Relaxed structures from a DFT study of a 5-layer stack of BN in Ab Bc Cb Ac Ca stacking; sites lettered from the bottom, anions in capitals

They can include metastable forms, forms that only their symmetry keeps from distorting, and reference structures, such as a clean host or a free molecule. Many lattices were held, and may come from another functional.

A free-standing sheet (5 B and 5 N atoms), relaxed in r2SCAN+rVV10:
10
Lattice="2.1632 -1.2489 0 2.1632 1.2489 0 0 0 27" pbc="T T F"
N 0 0 6.949
B 1.442 0 6.951
N 1.442 0 10.228
B 2.884 0 10.228
B 1.442 0 13.504
N 2.884 0 13.504
N 0 0 16.766
B 2.884 0 16.766
B 0 0 20.05
N 2.884 0 20.052

A free-standing sheet (5 B and 5 N atoms), relaxed in rev-vdW-DF2:
10
Lattice="2.1726 -1.2544 0 2.1726 1.2544 0 0 0 27" pbc="T T F"
N 0 0 6.953
B 1.448 0 6.954
N 1.448 0 10.226
B 2.897 0 10.227
B 1.448 0 13.505
N 2.897 0 13.506
N 0 0 16.765
B 2.897 0 16.765
B 0 0 20.049
N 2.897 0 20.05

A free-standing sheet (5 B and 5 N atoms), relaxed in optB86b-vdW:
10
Lattice="2.1739 -1.2551 0 2.1739 1.2551 0 0 0 27" pbc="T T F"
N 0 0 6.978
B 1.449 0 6.979
N 1.449 0 10.238
B 2.899 0 10.239
B 1.449 0 13.505
N 2.899 0 13.506
N 0 0 16.754
B 2.899 0 16.753
B 0 0 20.023
N 2.899 0 20.025

A free-standing sheet (5 B and 5 N atoms), relaxed in LDA:
10
Lattice="2.156 -1.2447 0 2.156 1.2447 0 0 0 27" pbc="T T F"
N 0 0 7.02
B 1.437 0 7.022
N 1.437 0 10.248
B 2.875 0 10.249
B 1.437 0 13.508
N 2.875 0 13.509
N 0 0 16.737
B 2.875 0 16.737
B 0 0 19.983
N 2.875 0 19.986
